Relaxed surfaces of Au (Fm-3m)

Miller indices refer to the conventional cell with roughly a = 4.1 Å. A slab's termination, or an adsorbate's site, needn't be the most stable one. Unless it was free, the lattice is the bulk crystal's, which may come from another functional.

A (111) slab with O added as an adsorbate (Au12O), relaxed in r2SCAN with the first 6 atoms held:
13
Lattice="0 5.051 0 -4.3743 2.5255 0 0 0 21.3632" pbc="T T F"
Au 0 0 5.853
Au -1.458 2.525 5.853
Au -2.916 5.051 5.853
Au -2.916 1.684 8.252
Au 0 1.684 8.252
Au -1.458 4.209 8.252
Au -2.895 3.355 10.635
Au 0 3.392 10.635
Au -1.479 5.881 10.635
Au -1.549 2.578 12.992
Au 0 4.946 12.992
Au -2.825 5.104 12.992
O 0 1.684 14.164

A (111) slab with O added as an adsorbate (Au12O), relaxed in r2SCAN with the first 6 atoms held:
13
Lattice="0 5.051 0 -4.3743 2.5255 0 0 0 21.3632" pbc="T T F"
Au 0 0 5.853
Au -1.458 2.525 5.853
Au -2.916 5.051 5.853
Au -2.916 1.684 8.252
Au 0 1.684 8.252
Au -1.458 4.209 8.252
Au -1.458 0.842 10.605
Au -2.916 3.367 10.651
Au 0 3.367 10.651
Au -4.324 2.496 13.043
Au -1.458 2.584 13.043
Au -2.967 5.022 13.043
O -1.458 0.842 14.299

A (111) slab with OH added as an adsorbate (Au12HO), relaxed in r2SCAN with the first 6 atoms held:
14
Lattice="0 5.051 0 -4.3743 2.5255 0 0 0 21.3632" pbc="T T F"
Au 0 0 5.853
Au -1.458 2.525 5.853
Au -2.916 5.051 5.853
Au -2.916 1.684 8.252
Au 0 1.684 8.252
Au -1.458 4.209 8.252
Au -1.409 0.869 10.632
Au -2.916 3.35 10.607
Au -0.049 3.394 10.632
Au -2.916 5.14 12.838
Au -0.136 0.215 13.095
Au -1.322 2.741 13.095
O -2.916 2.468 14.644
H -2.916 3.241 15.223

A (111) slab with OH added as an adsorbate (Au12HO), relaxed in r2SCAN with the first 6 atoms held:
14
Lattice="0 5.051 0 -4.3743 2.5255 0 0 0 21.3632" pbc="T T F"
Au 0 0 5.853
Au -1.458 2.525 5.853
Au -2.916 5.051 5.853
Au -2.916 1.684 8.252
Au 0 1.684 8.252
Au -1.458 4.209 8.252
Au -1.454 0.84 10.622
Au -2.916 3.374 10.624
Au -0.005 3.364 10.623
Au -0.144 0.083 12.976
Au -1.311 2.609 12.98
Au -2.915 4.882 12.982
O -2.912 1.682 14.397
H -2.907 1.679 15.362

A (111) slab with OH added as an adsorbate (Au12HO), relaxed in r2SCAN with the first 6 atoms held:
14
Lattice="0 5.051 0 -4.3743 2.5255 0 0 0 21.3632" pbc="T T F"
Au 0 0 5.853
Au -1.458 2.525 5.853
Au -2.916 5.051 5.853
Au -2.916 1.684 8.252
Au 0 1.684 8.252
Au -1.458 4.209 8.252
Au -2.914 3.367 10.62
Au 0 3.367 10.629
Au -1.46 5.893 10.62
Au 0 0.109 12.984
Au -1.555 2.472 12.992
Au -2.82 4.997 12.992
O 0 3.352 14.513
H 0 3.315 15.478

A (111) slab with CO2H added as an adsorbate (Au12CHO2), relaxed in r2SCAN with the first 6 atoms held:
16
Lattice="0 5.051 0 -4.3743 2.5255 0 0 0 21.3632" pbc="T T F"
Au 0 0 5.853
Au -1.458 2.525 5.853
Au -2.916 5.051 5.853
Au -2.916 1.684 8.252
Au 0 1.684 8.252
Au -1.458 4.209 8.252
Au -1.458 0.874 10.633
Au -2.888 3.362 10.628
Au -0.028 3.362 10.628
Au -4.354 2.545 12.958
Au -2.937 5.071 12.958
Au -1.458 2.589 13.188
C -1.458 2.268 15.258
H -1.458 4.165 15.61
O -1.458 1.139 15.674
O -1.458 3.306 16.07

A (111) slab with CO2H added as an adsorbate (Au12CHO2), relaxed in r2SCAN with the first 6 atoms held:
16
Lattice="0 5.051 0 -4.3743 2.5255 0 0 0 21.3632" pbc="T T F"
Au 0 0 5.853
Au -1.458 2.525 5.853
Au -2.916 5.051 5.853
Au -2.916 1.684 8.252
Au 0 1.684 8.252
Au -1.458 4.209 8.252
Au -1.458 5.862 10.56
Au -2.964 3.382 10.663
Au -4.326 5.907 10.663
Au -1.458 2.482 12.844
Au -0.02 0.043 13.168
Au -2.896 5.094 13.168
C -1.458 4.782 15.015
O -1.458 3.634 15.404
H -1.458 1.609 15.456
O -1.458 5.783 15.88

A (111) slab with CO2H added as an adsorbate (Au12CHO2), relaxed in r2SCAN with the first 6 atoms held:
16
Lattice="0 5.051 0 -4.3743 2.5255 0 0 0 21.3632" pbc="T T F"
Au 0 0 5.853
Au -1.458 2.525 5.853
Au -2.916 5.051 5.853
Au -2.916 1.684 8.252
Au 0 1.684 8.252
Au -1.458 4.209 8.252
Au -2.94 3.392 10.641
Au -4.355 5.904 10.603
Au -1.449 5.86 10.64
Au -1.455 2.526 12.912
Au -2.925 5.049 13.004
Au -0.004 5.042 13.003
O -3.064 5.331 15.208
O -4.206 7.302 15.207
C -3.621 6.325 15.731
H -3.593 6.342 16.835

A (111) slab with CO2H added as an adsorbate (Au12CHO2), relaxed in r2SCAN with the first 6 atoms held:
16
Lattice="0 5.051 0 -4.3743 2.5255 0 0 0 21.3632" pbc="T T F"
Au 0 0 5.853
Au -1.458 2.525 5.853
Au -2.916 5.051 5.853
Au -2.916 1.684 8.252
Au 0 1.684 8.252
Au -1.458 4.209 8.252
Au -2.914 3.364 10.623
Au 0 3.396 10.619
Au -1.46 5.89 10.623
Au 0 0.022 12.972
Au -1.494 2.568 12.963
Au -2.88 5.093 12.963
O 0 2.462 15.008
O 0 0.209 15.194
C 0 1.378 15.641
H 0 1.459 16.742

A (111) slab with O added as an adsorbate (Au28O), relaxed in RPBE with the first 14 atoms held:
29
Lattice="-1.4845 7.7139 0 -7.4227 2.5713 0 0 0 21.4927" pbc="T T F"
Au 0 0 5.853
Au -4.454 2.571 5.853
Au -1.485 2.571 5.853
Au -5.938 5.143 5.853
Au -2.969 5.143 5.853
Au -7.423 7.714 5.853
Au -4.454 7.714 5.853
Au -2.969 1.714 8.296
Au -7.423 4.285 8.296
Au -4.454 4.285 8.296
Au -1.485 4.285 8.296
Au -5.938 6.857 8.296
Au -2.969 6.857 8.296
Au -7.423 9.428 8.296
Au -1.504 0.878 10.705
Au -5.911 3.41 10.701
Au -2.978 3.401 10.705
Au -7.452 5.986 10.701
Au -4.451 6.032 10.701
Au -1.485 6 10.661
Au -5.91 8.577 10.705
Au -5.938 5.143 13.095
Au -2.956 5.122 13.071
Au -7.411 7.735 13.071
Au -1.509 7.713 13.071
Au -4.64 2.633 13.247
Au -1.338 2.702 13.247
Au -4.414 7.521 13.247
O -2.969 1.714 14.242

A (111) slab with O added as an adsorbate (Au28O), relaxed in RPBE with the first 14 atoms held:
29
Lattice="-1.4845 7.7139 0 -7.4227 2.5713 0 0 0 21.4927" pbc="T T F"
Au 0 0 5.853
Au -4.454 2.571 5.853
Au -1.485 2.571 5.853
Au -5.938 5.143 5.853
Au -2.969 5.143 5.853
Au -7.423 7.714 5.853
Au -4.454 7.714 5.853
Au -2.969 1.714 8.296
Au -7.423 4.285 8.296
Au -4.454 4.285 8.296
Au -1.485 4.285 8.296
Au -5.938 6.857 8.296
Au -2.969 6.857 8.296
Au -7.423 9.428 8.296
Au -1.485 0.857 10.736
Au -5.955 3.41 10.695
Au -2.945 3.423 10.695
Au -7.461 5.971 10.691
Au -4.461 6.024 10.695
Au -1.49 6.047 10.691
Au -5.894 8.552 10.691
Au -4.437 2.567 13.084
Au -5.95 5.131 13.084
Au -2.973 5.159 13.084
Au -7.423 7.714 13.053
Au -7.217 2.521 13.349
Au -1.544 2.774 13.349
Au -4.6 7.561 13.349
O -1.485 0.857 14.315

A (111) slab with OH added as an adsorbate (Au28HO), relaxed in RPBE with the first 14 atoms held:
30
Lattice="-1.4845 7.7139 0 -7.4227 2.5713 0 0 0 21.4927" pbc="T T F"
Au 0 0 5.853
Au -4.454 2.571 5.853
Au -1.485 2.571 5.853
Au -5.938 5.143 5.853
Au -2.969 5.143 5.853
Au -7.423 7.714 5.853
Au -4.454 7.714 5.853
Au -2.969 1.714 8.296
Au -7.423 4.285 8.296
Au -4.454 4.285 8.296
Au -1.485 4.285 8.296
Au -5.938 6.857 8.296
Au -2.969 6.857 8.296
Au -7.423 9.428 8.296
Au -1.504 0.882 10.725
Au -5.929 3.416 10.687
Au -2.979 3.4 10.725
Au -7.439 6 10.688
Au -4.446 6.015 10.687
Au -1.484 6 10.656
Au -5.907 8.577 10.725
Au -5.937 5.145 13.133
Au -2.922 5.103 13.097
Au -1.542 7.696 13.097
Au -7.409 7.776 13.097
Au -4.653 2.677 13.151
Au -1.293 2.694 13.152
Au -4.442 7.489 13.151
O -2.969 1.715 14.468
H -2.968 1.716 15.442

A (111) slab with OH added as an adsorbate (Au28HO), relaxed in RPBE with the first 14 atoms held:
30
Lattice="-1.4845 7.7139 0 -7.4227 2.5713 0 0 0 21.4927" pbc="T T F"
Au 0 0 5.853
Au -4.454 2.571 5.853
Au -1.485 2.571 5.853
Au -5.938 5.143 5.853
Au -2.969 5.143 5.853
Au -7.423 7.714 5.853
Au -4.454 7.714 5.853
Au -2.969 1.714 8.296
Au -7.423 4.285 8.296
Au -4.454 4.285 8.296
Au -1.485 4.285 8.296
Au -5.938 6.857 8.296
Au -2.969 6.857 8.296
Au -7.423 9.428 8.296
Au -7.424 5.986 10.645
Au -1.515 0.857 10.685
Au -5.91 3.389 10.733
Au -3.004 3.41 10.693
Au -4.473 6.038 10.748
Au -1.511 6.003 10.656
Au -5.946 8.562 10.752
Au -1.484 2.559 13.044
Au -6.037 5.095 13.134
Au -3.041 5.083 13.131
Au -7.578 7.659 13.053
Au -1.594 7.669 13.115
Au -4.623 2.597 13.21
Au -4.52 7.556 13.22
O -5.267 8.967 14.874
H -3.005 1.707 15.251

A (111) slab with OH added as an adsorbate (Au28HO), relaxed in RPBE with the first 14 atoms held:
30
Lattice="-1.4845 7.7139 0 -7.4227 2.5713 0 0 0 21.4927" pbc="T T F"
Au 0 0 5.853
Au -4.454 2.571 5.853
Au -1.485 2.571 5.853
Au -5.938 5.143 5.853
Au -2.969 5.143 5.853
Au -7.423 7.714 5.853
Au -4.454 7.714 5.853
Au -2.969 1.714 8.296
Au -7.423 4.285 8.296
Au -4.454 4.285 8.296
Au -1.485 4.285 8.296
Au -5.938 6.857 8.296
Au -2.969 6.857 8.296
Au -7.423 9.428 8.296
Au -1.462 0.836 10.737
Au -5.967 3.419 10.733
Au -2.971 3.43 10.667
Au -7.439 6.001 10.679
Au -4.458 5.993 10.678
Au -1.489 6.029 10.736
Au -5.943 8.58 10.676
Au -4.425 2.547 13.1
Au -1.501 2.629 13.118
Au -3.033 5.116 13.116
Au -5.942 5.163 13.115
Au -7.424 7.693 13.113
Au -4.509 7.713 13.12
Au -1.54 7.718 13.212
O -7.29 2.555 15.295
H -2.257 7.743 15.65

A (111) slab with CO2H added as an adsorbate (Au28CHO2), relaxed in RPBE with the first 14 atoms held:
32
Lattice="-1.4845 7.7139 0 -7.4227 2.5713 0 0 0 21.4927" pbc="T T F"
Au 0 0 5.853
Au -4.454 2.571 5.853
Au -1.485 2.571 5.853
Au -5.938 5.143 5.853
Au -2.969 5.143 5.853
Au -7.423 7.714 5.853
Au -4.454 7.714 5.853
Au -2.969 1.714 8.296
Au -7.423 4.285 8.296
Au -4.454 4.285 8.296
Au -1.485 4.285 8.296
Au -5.938 6.857 8.296
Au -2.969 6.857 8.296
Au -7.423 9.428 8.296
Au -1.459 0.837 10.73
Au -5.973 3.412 10.739
Au -2.973 3.431 10.671
Au -7.43 5.994 10.675
Au -4.453 5.996 10.685
Au -1.482 6.035 10.742
Au -5.933 8.581 10.686
Au -4.434 2.556 13.121
Au -1.496 2.617 13.11
Au -3.002 5.131 13.111
Au -5.924 5.156 13.128
Au -7.4 7.683 13.1
Au -4.46 7.72 13.13
Au -0.003 0.017 13.39
H -0.644 1.708 15.492
C -8.871 10.216 15.524
O -8.492 9.234 16.101
O -0.386 1.041 16.164

A (111) slab with CO2H added as an adsorbate (Au28CHO2), relaxed in RPBE with the first 14 atoms held:
32
Lattice="-1.4845 7.7139 0 -7.4227 2.5713 0 0 0 21.4927" pbc="T T F"
Au 0 0 5.853
Au -4.454 2.571 5.853
Au -1.485 2.571 5.853
Au -5.938 5.143 5.853
Au -2.969 5.143 5.853
Au -7.423 7.714 5.853
Au -4.454 7.714 5.853
Au -2.969 1.714 8.296
Au -7.423 4.285 8.296
Au -4.454 4.285 8.296
Au -1.485 4.285 8.296
Au -5.938 6.857 8.296
Au -2.969 6.857 8.296
Au -7.423 9.428 8.296
Au -1.474 0.86 10.726
Au -5.949 3.427 10.701
Au -2.927 3.413 10.712
Au -7.44 5.995 10.705
Au -4.447 5.991 10.653
Au -1.484 6.041 10.726
Au -5.933 8.578 10.662
Au -4.44 2.56 13.092
Au -5.879 5.149 13.08
Au -2.98 5.15 13.101
Au -7.411 7.726 13.102
Au -4.51 7.694 13.071
Au -7.418 2.57 13.166
Au -1.467 2.597 13.161
O -0.161 0.294 15.461
O -1.324 2.288 15.458
C -0.744 1.291 15.983
H -0.746 1.291 17.096
